Relaxed surfaces of Ta14Re16Hf4Bi4Li (P4/mmm)

Miller indices refer to the conventional cell with roughly a = 4.5 Å, c = 34.9 Å. A slab's termination, or an adsorbate's site, needn't be the most stable one. Unless it was free, the lattice is the bulk crystal's, which may come from another functional.

A (101) slab (20 Bi, 20 Hf, 5 Li, 80 Re and 70 Ta atoms), relaxed in r2SCAN with the first 55 atoms held:
195
Lattice="4.5248 0 0 0 35.1592 0 0 0 38.7822" pbc="T T F"
Ta 2.262 1.702 16.283
Re 0 3.272 16.486
Hf 0 20.758 16.474
Ta 2.262 4.86 16.693
Re 2.262 22.397 16.687
Re 0 6.412 16.894
Ta 0 23.942 16.888
Ta 2.262 8.015 17.102
Re 2.262 25.545 17.096
Re 0 9.56 17.302
Ta 0 27.097 17.297
Hf 2.262 11.209 17.517
Re 2.262 28.685 17.503
Ta 0 30.255 17.707
Bi 0 13.553 17.821
Re 2.262 31.837 17.912
Ta 0 33.412 18.117
Re 2.262 34.987 18.321
Bi 0 18.112 18.412
Ta 0 1.411 18.526
Re 2.262 2.981 18.73
Hf 2.262 20.456 18.717
Ta 0 4.569 18.936
Re 0 22.105 18.931
Re 2.262 6.121 19.138
Ta 2.262 23.65 19.131
Ta 0 7.723 19.346
Re 0 25.254 19.339
Re 2.262 9.269 19.546
Ta 2.262 26.805 19.541
Re 0 28.394 19.747
Hf 0 10.907 19.759
Ta 2.262 29.964 19.95
Bi 2.262 13.262 20.064
Re 0 31.546 20.156
Li 0 15.541 20.36
Ta 2.262 33.121 20.36
Re 0 34.696 20.564
Bi 2.262 17.821 20.656
Ta 2.262 1.119 20.77
Re 0 2.689 20.974
Hf 0 20.176 20.961
Ta 2.262 4.278 21.18
Re 2.262 21.814 21.174
Re 0 5.829 21.381
Ta 0 23.36 21.375
Ta 2.262 7.433 21.589
Re 2.262 24.962 21.583
Re 0 8.978 21.79
Ta 0 26.514 21.784
Hf 2.262 10.627 22.004
Re 2.262 28.102 21.99
Ta 0 29.672 22.194
Bi 0 12.971 22.308
Re 2.262 31.255 22.399
Hf 0 22.581 7.14
Re 2.262 23.942 7.723
Ta 0 25.406 7.971
Bi 2.262 11.531 8.174
Re 2.262 26.899 8.255
Ta 0 28.419 8.424
Re 2.262 29.921 8.702
Bi 0 20.029 8.764
Ta 0 31.48 8.826
Re 2.262 33.018 9.106
Ta 0 34.582 9.226
Hf 2.262 21.856 9.447
Re 2.262 0.967 9.501
Ta 0 2.523 9.622
Re 0 23.39 9.839
Re 2.262 4.066 9.896
Ta 0 5.605 10.021
Ta 2.262 24.935 10.157
Re 2.262 7.15 10.313
Ta 0 8.66 10.396
Re 2.262 10.203 10.422
Re 0 26.506 10.409
Hf 0 11.731 10.511
Ta 2.262 28.056 10.622
Re 0 29.616 10.839
Ta 2.262 31.174 11.027
Re 0 32.732 11.237
Bi 2.262 19.181 11.302
Ta 2.262 34.293 11.423
Re 0 0.69 11.636
Li 0 16.769 11.665
Ta 2.262 2.255 11.821
Hf 0 21.387 11.869
Re 0 3.811 12.037
Re 2.262 22.998 12.122
Ta 2.262 5.374 12.227
Re 0 6.924 12.438
Ta 0 24.538 12.396
Bi 0 13.925 12.54
Ta 2.262 8.496 12.623
Re 2.262 26.141 12.624
Re 0 10.051 12.716
Hf 2.262 11.713 12.781
Ta 0 27.7 12.856
Re 2.262 29.285 13.063
Ta 0 30.854 13.271
Re 2.262 32.428 13.469
Ta 0 33.996 13.672
Bi 0 18.796 13.751
Re 2.262 0.406 13.869
Ta 0 1.979 14.071
Hf 2.262 21.044 14.175
Re 2.262 3.551 14.271
Re 0 22.682 14.4
Ta 0 5.132 14.479
Ta 2.262 24.224 14.639
Re 2.262 6.699 14.664
Ta 0 8.309 14.876
Li 0 15.801 14.897
Re 0 25.828 14.852
Re 2.262 9.873 15.008
Ta 2.262 27.386 15.072
Hf 0 11.523 15.164
Bi 2.262 13.726 15.322
Re 0 28.977 15.28
Ta 2.262 30.548 15.49
Re 0 32.131 15.69
Ta 2.262 33.705 15.898
Re 0 0.12 16.094
Bi 2.262 18.421 16.092
Ta 0 32.829 22.585
Re 2.262 34.404 22.79
Ta 0 0.827 22.99
Bi 0 17.602 23.048
Re 2.262 2.398 23.196
Hf 2.262 19.887 23.249
Ta 0 3.991 23.401
Re 0 21.5 23.461
Re 2.262 5.549 23.62
Ta 2.262 23.065 23.608
Ta 0 7.162 23.835
Re 0 24.667 23.816
Ta 2.262 26.235 24.003
Re 2.262 8.709 24.065
Re 0 27.819 24.212
Hf 0 10.345 24.288
Ta 2.262 29.391 24.411
Re 0 30.967 24.616
Bi 2.262 12.676 24.736
Ta 2.262 32.539 24.813
Re 0 34.11 25.013
Ta 2.262 0.526 25.211
Re 0 2.098 25.415
Bi 2.262 17.488 25.512
Ta 2.262 3.682 25.619
Li 0 15.148 25.665
Hf 0 19.64 25.705
Re 2.262 21.282 25.737
Re 0 5.244 25.844
Ta 0 22.831 25.875
Re 2.262 24.431 26.05
Ta 2.262 6.854 26.06
Re 0 8.403 26.338
Ta 0 25.98 26.252
Re 2.262 27.555 26.443
Hf 2.262 10.042 26.607
Ta 0 29.113 26.661
Re 2.262 30.683 26.848
Bi 0 12.267 27.128
Ta 0 32.245 27.06
Re 2.262 33.81 27.245
Ta 0 0.215 27.458
Re 2.262 1.777 27.643
Ta 0 3.339 27.859
Re 0 21.207 27.943
Re 2.262 4.892 28.056
Bi 0 17.205 28.084
Hf 2.262 19.629 28.074
Ta 2.262 22.669 28.089
Re 0 24.209 28.208
Ta 0 6.46 28.282
Ta 2.262 25.738 28.451
Re 2.262 7.989 28.592
Re 0 27.291 28.577
Hf 0 9.621 28.929
Ta 2.262 28.839 28.853
Re 0 30.413 28.974
Ta 2.262 31.964 29.253
Re 0 33.535 29.379
Li 0 14.527 29.46
Bi 2.262 11.765 29.688
Ta 2.262 35.073 29.651
Re 0 1.476 29.778
Ta 2.262 3.001 30.05
Re 0 4.57 30.167
Bi 2.262 17.442 30.2
Ta 2.262 6.058 30.475
Re 0 7.56 30.84
Hf 2.262 9.065 31.129
Bi 0 8.284 33.347

A (114) slab (16 Bi, 16 Hf, 4 Li, 64 Re and 56 Ta atoms), relaxed in r2SCAN with the first 58 atoms held:
156
Lattice="6.399 0 0 0 37.1414 0 0 0 26.805" pbc="T T F"
Re 1.6 6.569 11.223
Re 4.799 6.569 11.223
Bi 1.6 15.768 11.191
Bi 4.799 15.768 11.191
Ta 0 21.562 11.614
Ta 3.2 21.561 11.613
Re 1.6 26.603 11.76
Re 4.799 26.603 11.76
Li 3.2 13.058 11.901
Ta 0 31.629 11.901
Ta 3.2 31.629 11.901
Re 1.6 36.655 12.042
Re 4.799 36.655 12.042
Ta 0 4.555 12.188
Ta 3.2 4.556 12.188
Bi 1.6 10.349 12.61
Bi 4.799 10.349 12.61
Re 1.6 19.548 12.578
Re 4.799 19.548 12.578
Ta 0 24.548 12.71
Ta 3.2 24.548 12.71
Re 1.6 29.587 12.855
Re 4.799 29.587 12.855
Ta 0 34.618 12.998
Ta 3.2 34.618 12.998
Re 1.6 2.486 13.133
Re 4.799 2.486 13.133
Hf 0 7.569 13.294
Hf 3.2 7.579 13.298
Hf 0 17.435 13.507
Hf 3.2 17.445 13.511
Re 1.6 22.528 13.672
Re 4.799 22.528 13.672
Ta 0 27.538 13.807
Ta 3.2 27.538 13.807
Re 1.6 32.568 13.95
Re 4.799 32.568 13.95
Ta 0 0.466 14.095
Ta 3.2 0.466 14.095
Re 1.6 5.467 14.226
Re 4.799 5.467 14.226
Bi 1.6 14.665 14.195
Bi 4.799 14.665 14.195
Ta 0 20.459 14.617
Ta 3.2 20.459 14.617
Re 1.6 25.5 14.763
Re 4.799 25.5 14.763
Li 0 11.956 14.904
Ta 0 30.527 14.904
Ta 3.2 30.527 14.904
Re 1.6 35.553 15.045
Re 4.799 35.553 15.045
Ta 0 3.453 15.192
Ta 3.2 3.452 15.191
Bi 1.6 9.247 15.614
Bi 4.799 9.247 15.614
Re 1.6 18.445 15.582
Re 4.799 18.445 15.582
Hf 0 20.215 7.413
Hf 3.2 20.215 7.413
Bi 1.599 17.674 7.841
Bi 4.8 17.674 7.841
Re 1.6 24.792 7.872
Re 4.799 24.792 7.872
Ta 0 29.6 7.962
Ta 3.2 29.6 7.962
Ta 0 2.475 8.249
Ta 3.2 2.474 8.248
Re 1.6 34.735 8.171
Re 4.799 34.735 8.171
Re 1.598 7.47 8.406
Re 4.801 7.47 8.406
Ta 0 22.862 8.642
Ta 3.2 22.861 8.642
Re 1.6 27.784 8.802
Re 4.799 27.784 8.802
Ta 0 32.801 8.901
Ta 3.2 32.801 8.901
Re 1.6 0.655 9.089
Re 4.799 0.655 9.089
Ta 0 5.642 9.171
Ta 3.2 5.641 9.17
Bi 1.614 11.275 9.473
Bi 4.785 11.275 9.473
Re 1.6 20.677 9.511
Re 4.799 20.677 9.511
Ta 0 25.711 9.709
Ta 3.2 25.711 9.709
Re 1.6 30.704 9.825
Re 4.799 30.704 9.825
Ta 0 35.722 9.979
Ta 3.2 35.722 9.979
Re 1.6 3.562 10.113
Re 4.799 3.562 10.113
Hf 0 8.642 10.161
Hf 3.2 8.636 10.164
Hf 0 18.535 10.519
Hf 3.2 18.534 10.517
Re 1.6 23.636 10.692
Re 4.799 23.636 10.692
Ta 0 28.649 10.832
Ta 3.2 28.649 10.832
Li 0 13.213 10.982
Re 1.6 33.662 10.962
Re 4.799 33.662 10.962
Ta 0 1.546 11.121
Ta 3.2 1.546 11.121
Ta 0 23.468 15.684
Ta 3.2 23.469 15.684
Li 3.2 11.802 15.823
Re 1.6 28.494 15.843
Re 4.799 28.494 15.843
Ta 0 33.506 15.973
Ta 3.2 33.506 15.973
Re 1.6 1.378 16.113
Re 4.799 1.378 16.113
Hf 0 6.48 16.288
Hf 3.2 6.479 16.286
Hf 0 16.378 16.641
Hf 3.2 16.372 16.644
Re 1.6 21.453 16.692
Re 4.799 21.453 16.692
Ta 0 26.433 16.826
Ta 3.2 26.433 16.826
Re 1.6 31.452 16.98
Re 4.799 31.452 16.98
Ta 0 36.444 17.096
Ta 3.2 36.444 17.096
Re 1.6 4.337 17.294
Re 4.799 4.337 17.294
Bi 1.585 13.74 17.332
Bi 4.814 13.74 17.332
Ta 0 19.374 17.635
Ta 3.2 19.372 17.634
Re 1.6 24.36 17.716
Re 4.799 24.36 17.716
Ta 0 29.355 17.904
Ta 3.2 29.355 17.904
Re 1.6 34.371 18.003
Re 4.799 34.371 18.003
Ta 0 2.153 18.163
Ta 3.2 2.152 18.163
Re 1.601 17.544 18.399
Re 4.798 17.544 18.399
Ta 0 22.54 18.557
Ta 3.2 22.54 18.556
Re 1.6 27.421 18.634
Re 4.799 27.421 18.634
Ta 0 32.556 18.843
Ta 3.2 32.556 18.843
Re 1.6 0.222 18.933
Re 4.799 0.222 18.933
Bi 1.6 7.34 18.964
Bi 4.799 7.34 18.964
Hf 0 4.799 19.392
Hf 3.2 4.799 19.392

A (203) slab (20 Bi, 20 Hf, 5 Li, 80 Re and 70 Ta atoms), relaxed in r2SCAN with the first 129 atoms held:
195
Lattice="4.5248 0 0 0 71.0425 0 0 0 30.982" pbc="T T F"
Ta 0 43.598 11.763
Hf 0 20.834 11.941
Re 0 32.233 11.855
Hf 2.262 56.345 11.939
Re 2.262 67.755 11.855
Re 2.262 45.128 12.061
Ta 2.262 33.792 12.159
Ta 0 69.313 12.159
Re 2.262 22.456 12.257
Re 0 57.978 12.257
Hf 0 46.75 12.376
Re 0 35.351 12.462
Re 2.262 70.872 12.462
Ta 0 23.986 12.555
Ta 2.262 59.507 12.555
Ta 0 1.396 12.767
Bi 0 13.559 12.83
Ta 2.262 36.917 12.767
Bi 2.262 49.08 12.83
Re 2.262 25.573 12.864
Re 0 61.094 12.864
Re 2.262 2.95 13.07
Re 0 38.471 13.07
Ta 0 27.109 13.163
Ta 2.262 62.63 13.163
Li 0 51.337 13.269
Ta 0 4.522 13.376
Ta 2.262 40.043 13.376
Re 2.262 28.681 13.469
Re 0 64.202 13.469
Re 2.262 6.058 13.675
Bi 0 18.072 13.709
Re 0 41.579 13.675
Bi 2.262 53.593 13.709
Ta 0 30.235 13.771
Ta 2.262 65.756 13.771
Ta 0 7.645 13.984
Ta 2.262 43.167 13.984
Re 2.262 31.801 14.076
Re 0 67.322 14.076
Hf 2.262 20.392 14.16
Hf 0 55.923 14.162
Re 2.262 9.174 14.281
Re 0 44.696 14.281
Ta 0 33.36 14.38
Ta 2.262 68.881 14.38
Re 0 22.024 14.478
Re 2.262 57.545 14.478
Hf 0 10.796 14.597
Hf 2.262 46.328 14.599
Re 2.262 34.919 14.683
Re 0 70.44 14.683
Ta 2.262 23.553 14.776
Ta 0 59.075 14.776
Ta 2.262 0.964 14.988
Ta 0 36.485 14.988
Bi 2.262 13.127 15.051
Re 0 25.14 15.084
Bi 0 48.648 15.051
Re 2.262 60.662 15.084
Re 0 2.518 15.29
Re 2.262 38.039 15.29
Ta 2.262 26.676 15.383
Ta 0 62.198 15.383
Li 0 15.383 15.49
Ta 2.262 4.09 15.597
Ta 0 39.611 15.596
Re 0 28.248 15.689
Re 2.262 63.77 15.689
Re 0 5.626 15.896
Bi 2.262 17.64 15.929
Re 2.262 41.147 15.896
Bi 0 53.161 15.929
Ta 2.262 29.802 15.992
Ta 0 65.324 15.992
Ta 2.262 7.213 16.204
Ta 0 42.734 16.204
Re 0 31.369 16.297
Re 2.262 66.89 16.297
Hf 0 19.97 16.383
Hf 2.262 55.48 16.381
Re 0 8.742 16.502
Re 2.262 44.263 16.502
Ta 2.262 32.928 16.6
Ta 0 68.449 16.6
Re 2.262 21.592 16.699
Re 0 57.113 16.699
Hf 2.262 10.375 16.82
Hf 0 45.885 16.818
Re 0 34.486 16.904
Re 2.262 70.007 16.904
Ta 0 23.122 16.996
Ta 2.262 58.642 16.996
Ta 0 0.532 17.209
Ta 2.262 36.053 17.209
Bi 0 12.694 17.271
Re 2.262 24.708 17.305
Bi 2.262 48.216 17.271
Re 0 60.229 17.305
Re 2.262 2.086 17.511
Re 0 37.607 17.511
Ta 0 26.244 17.604
Ta 2.262 61.765 17.604
Li 0 50.472 17.711
Ta 0 3.657 17.817
Ta 2.262 39.179 17.817
Re 2.262 27.816 17.91
Re 0 63.337 17.91
Re 2.262 5.194 18.116
Bi 0 17.207 18.15
Re 0 40.715 18.116
Bi 2.262 52.729 18.15
Ta 0 29.37 18.213
Ta 2.262 64.891 18.213
Ta 0 6.78 18.425
Ta 2.262 42.302 18.425
Re 2.262 30.937 18.518
Re 0 66.458 18.518
Hf 2.262 19.527 18.601
Re 2.262 8.31 18.723
Re 0 43.831 18.723
Ta 0 32.495 18.821
Ta 2.262 68.017 18.821
Re 0 21.16 18.919
Hf 0 9.932 19.039
Hf 2.262 45.464 19.041
Re 2.262 34.054 19.124
Re 0 69.575 19.124
Ta 2.262 22.689 19.217
Hf 0 22.308 7.225
Re 2.262 23.628 7.888
Ta 0 25.087 8.19
Re 2.262 26.57 8.556
Bi 0 19.729 8.796
Ta 0 28.091 8.791
Re 2.262 29.588 9.164
Ta 0 31.144 9.372
Hf 2.262 21.457 9.533
Re 2.262 32.672 9.766
Hf 0 57.026 9.768
Re 0 22.967 9.973
Ta 0 34.239 9.984
Re 2.262 58.519 10.177
Ta 2.262 24.499 10.35
Re 2.262 35.775 10.381
Ta 0 60.019 10.405
Ta 0 37.352 10.594
Re 0 26.058 10.677
Re 2.262 61.556 10.771
Ta 2.262 27.601 10.964
Re 2.262 38.893 10.983
Ta 0 63.106 10.987
Ta 0 40.478 11.205
Bi 0 54.235 11.169
Bi 2.262 18.64 11.337
Re 0 29.148 11.275
Re 2.262 64.644 11.383
Ta 2.262 30.697 11.552
Re 2.262 42.022 11.579
Ta 0 66.203 11.57
Li 0 16.135 11.654
Ta 2.262 0.081 19.41
Re 0 24.273 19.404
Ta 0 35.59 19.428
Re 0 1.639 19.595
Bi 0 47.608 19.634
Re 2.262 37.139 19.705
Li 0 14.642 19.769
Ta 2.262 25.813 19.776
Bi 2.262 12.067 19.871
Ta 2.262 3.183 19.993
Re 0 27.394 19.996
Ta 0 38.686 20.016
Re 0 4.761 20.192
Re 2.262 40.23 20.303
Bi 2.262 17.089 20.361
Ta 2.262 28.935 20.386
Ta 2.262 6.282 20.571
Re 0 30.512 20.598
Ta 0 41.786 20.63
Re 0 7.794 20.871
Ta 2.262 32.049 20.995
Re 2.262 43.321 21.011
Hf 2.262 9.319 21.233
Re 0 33.617 21.214
Hf 0 44.811 21.454
Ta 2.262 35.144 21.609
Re 0 36.701 21.816
Bi 2.262 46.555 22.137
Ta 2.262 38.198 22.187
Re 0 39.717 22.424
Bi 0 10.121 22.71
Ta 2.262 41.202 22.792
Re 0 42.658 23.1
Hf 2.262 43.982 23.757

A (102) slab (12 Bi, 12 Hf, 3 Li, 48 Re and 42 Ta atoms), relaxed in r2SCAN with the first 78 atoms held:
117
Lattice="4.5248 0 0 0 36.0221 0 0 0 32.3634" pbc="T T F"
Re 2.262 2.341 11.903
Hf 0 20.261 11.88
Ta 2.262 30.098 12.096
Ta 0 3.891 12.306
Bi 0 12.944 12.318
Re 2.262 21.86 12.295
Re 0 31.643 12.497
Re 2.262 5.406 12.699
Ta 0 23.368 12.686
Ta 2.262 33.18 12.896
Ta 0 6.97 13.105
Re 2.262 24.933 13.092
Re 0 34.717 13.295
Re 2.262 8.478 13.496
Bi 0 17.394 13.473
Ta 0 26.448 13.486
Ta 2.262 0.24 13.695
Hf 0 10.078 13.911
Re 2.262 27.998 13.888
Re 0 1.772 14.093
Hf 2.262 19.682 14.067
Ta 0 29.53 14.286
Ta 2.262 3.323 14.496
Bi 2.262 12.376 14.508
Re 0 21.292 14.485
Re 2.262 31.075 14.686
Re 0 4.837 14.889
Ta 2.262 22.799 14.876
Li 0 14.601 15.085
Ta 0 32.612 15.085
Ta 2.262 6.402 15.295
Re 0 24.364 15.282
Re 2.262 34.149 15.484
Re 0 7.91 15.686
Bi 2.262 16.826 15.663
Ta 2.262 25.879 15.675
Ta 0 35.694 15.885
Hf 2.262 9.52 16.104
Re 0 27.429 16.078
Re 2.262 1.204 16.283
Hf 0 19.124 16.259
Ta 2.262 28.962 16.475
Ta 0 2.754 16.685
Bi 0 11.807 16.698
Re 2.262 20.723 16.674
Re 0 30.506 16.876
Re 2.262 4.269 17.078
Ta 0 22.232 17.066
Ta 2.262 32.043 17.275
Ta 0 5.833 17.485
Re 2.262 23.796 17.472
Re 0 33.581 17.674
Re 2.262 7.342 17.876
Bi 0 16.258 17.853
Ta 0 25.311 17.865
Ta 2.262 35.125 18.075
Hf 0 8.941 18.291
Re 2.262 26.861 18.267
Hf 2.262 18.545 18.446
Re 0 0.636 18.473
Ta 0 28.393 18.665
Ta 2.262 2.186 18.875
Bi 2.262 11.239 18.888
Re 0 20.155 18.864
Re 2.262 29.938 19.066
Re 0 3.7 19.268
Ta 2.262 21.663 19.256
Li 0 13.464 19.465
Ta 0 31.475 19.465
Ta 2.262 5.266 19.675
Re 0 23.228 19.662
Re 2.262 33.012 19.864
Bi 2.262 15.689 20.043
Re 0 6.773 20.066
Ta 2.262 24.742 20.055
Ta 0 34.557 20.265
Hf 2.262 8.383 20.484
Re 0 26.293 20.457
Hf 0 22.012 7.266
Re 2.262 23.292 8.004
Ta 0 24.729 8.398
Bi 0 19.34 8.677
Re 2.262 26.187 8.849
Ta 0 27.69 9.179
Hf 2.262 21.024 9.515
Re 2.262 29.159 9.642
Re 0 22.506 10.046
Ta 0 30.704 9.954
Re 2.262 32.2 10.444
Ta 2.262 24.01 10.516
Ta 0 33.763 10.755
Re 0 25.547 10.938
Bi 2.262 18.106 11.145
Re 2.262 35.282 11.243
Li 0 15.591 11.309
Ta 2.262 27.064 11.318
Ta 0 0.815 11.54
Re 0 28.591 11.724
Re 2.262 0.042 20.636
Ta 2.262 27.818 20.821
Ta 0 1.568 21.042
Re 0 29.373 21.117
Bi 0 10.51 21.165
Re 2.262 3.086 21.422
Ta 2.262 30.892 21.605
Ta 0 4.621 21.845
Re 0 32.454 21.917
Re 2.262 6.125 22.319
Ta 2.262 33.951 22.407
Re 0 35.495 22.718
Hf 0 7.598 22.849
Ta 2.262 0.942 23.18
Re 0 2.445 23.512
Bi 2.262 9.264 23.647
Ta 2.262 3.902 23.963
Re 0 5.337 24.36
Hf 2.262 6.614 25.106

A (112) slab (16 Bi, 16 Hf, 4 Li, 64 Re and 56 Ta atoms), relaxed in r2SCAN with the first 58 atoms held:
156
Lattice="6.399 0 0 0 35.4491 0 0 0 27.2871" pbc="T T F"
Re 1.6 3.822 11.357
Re 4.799 3.822 11.357
Ta 0 31.162 11.495
Ta 3.2 31.162 11.495
Re 1.6 23.08 11.638
Re 4.799 23.08 11.638
Re 1.6 6.937 11.929
Re 4.799 6.937 11.929
Li 3.2 16.569 12.07
Ta 0 34.294 12.07
Ta 3.2 34.294 12.07
Re 1.6 26.202 12.211
Re 4.799 26.202 12.211
Re 1.6 10.059 12.502
Re 4.799 10.059 12.502
Ta 0 1.977 12.645
Ta 3.2 1.977 12.645
Re 1.6 29.316 12.783
Re 4.799 29.316 12.783
Hf 0 21.155 12.912
Hf 3.2 21.166 12.914
Ta 0 5.109 13.22
Ta 3.2 5.109 13.22
Bi 1.6 14.02 13.229
Bi 4.799 14.02 13.229
Re 1.6 32.443 13.357
Re 4.799 32.443 13.357
Ta 0 24.323 13.493
Ta 3.2 24.324 13.493
Ta 0 8.238 13.794
Ta 3.2 8.238 13.794
Re 1.6 0.118 13.93
Re 4.799 0.118 13.93
Bi 1.6 18.542 14.058
Bi 4.799 18.542 14.058
Ta 0 27.452 14.067
Ta 3.2 27.453 14.067
Hf 0 11.396 14.373
Hf 3.2 11.406 14.375
Re 1.6 3.245 14.504
Re 4.799 3.245 14.504
Ta 0 30.585 14.642
Ta 3.2 30.585 14.642
Re 1.6 22.502 14.785
Re 4.799 22.502 14.785
Re 1.6 6.359 15.076
Re 4.799 6.359 15.076
Li 0 15.992 15.217
Ta 0 33.716 15.217
Ta 3.2 33.716 15.217
Re 1.6 25.625 15.358
Re 4.799 25.625 15.358
Re 1.6 9.482 15.649
Re 4.799 9.482 15.649
Ta 0 1.399 15.792
Ta 3.2 1.399 15.792
Re 1.6 28.739 15.93
Re 4.799 28.739 15.93
Bi 1.597 21.854 6.714
Bi 4.802 21.854 6.714
Ta 0 9.111 7.649
Ta 3.2 9.118 7.652
Re 1.6 1.212 7.851
Re 4.799 1.212 7.851
Ta 0 28.461 7.92
Ta 3.2 28.46 7.921
Hf 0 12.298 8.148
Hf 3.2 12.312 8.173
Re 1.6 4.466 8.427
Re 4.799 4.466 8.427
Ta 0 31.699 8.516
Ta 3.2 31.7 8.516
Re 1.602 23.945 8.622
Re 4.797 23.945 8.622
Re 1.601 7.492 8.789
Re 4.798 7.492 8.789
Ta 0 34.948 8.894
Ta 3.2 34.948 8.894
Re 1.599 26.845 9.101
Re 4.8 26.845 9.101
Re 1.599 10.537 9.324
Re 4.8 10.537 9.324
Ta 0 2.583 9.445
Ta 3.2 2.583 9.445
Hf 0 21.987 9.447
Bi 1.592 14.568 9.549
Bi 4.807 14.568 9.549
Hf 3.2 21.986 9.451
Re 1.6 29.898 9.592
Re 4.799 29.898 9.592
Ta 0 5.655 10.057
Ta 3.2 5.655 10.057
Re 1.6 33 10.166
Re 4.799 33 10.166
Ta 0 24.975 10.392
Ta 3.2 24.977 10.394
Li 0 16.889 10.628
Bi 1.6 19.494 10.573
Bi 4.799 19.494 10.573
Ta 0 8.765 10.693
Ta 3.2 8.767 10.694
Re 1.6 0.676 10.794
Re 4.799 0.676 10.794
Ta 0 28.048 10.954
Ta 3.2 28.048 10.953
Hf 0 12.038 11.197
Hf 3.2 12.036 11.214
Hf 0 20.526 16.073
Hf 3.2 20.523 16.09
Ta 0 4.513 16.334
Ta 3.2 4.514 16.333
Re 1.6 31.886 16.493
Re 4.799 31.886 16.493
Ta 0 23.794 16.593
Ta 3.2 23.796 16.594
Bi 1.6 13.067 16.714
Bi 4.799 13.067 16.714
Li 3.2 15.672 16.659
Ta 0 7.584 16.893
Ta 3.2 7.587 16.895
Re 1.6 35.011 17.121
Re 4.799 35.011 17.121
Ta 0 26.907 17.23
Ta 3.2 26.907 17.23
Re 1.6 2.663 17.695
Re 4.799 2.663 17.695
Bi 1.607 17.993 17.738
Bi 4.792 17.993 17.738
Hf 0 10.575 17.836
Hf 3.2 10.574 17.84
Ta 0 29.978 17.842
Ta 3.2 29.978 17.842
Re 1.601 22.025 17.963
Re 4.798 22.025 17.963
Re 1.6 5.716 18.186
Re 4.799 5.716 18.186
Ta 0 33.063 18.393
Ta 3.2 33.063 18.393
Re 1.599 25.069 18.499
Re 4.8 25.069 18.499
Re 1.597 8.617 18.665
Re 4.802 8.617 18.665
Ta 0 0.862 18.771
Ta 3.2 0.862 18.771
Re 1.6 28.095 18.86
Re 4.799 28.095 18.86
Hf 0 20.249 19.114
Hf 3.2 20.263 19.139
Ta 0 4.101 19.366
Ta 3.2 4.101 19.367
Re 1.6 31.35 19.436
Re 4.799 31.35 19.436
Ta 0 23.444 19.635
Ta 3.2 23.451 19.638
Bi 1.602 10.707 20.574
Bi 4.797 10.707 20.574
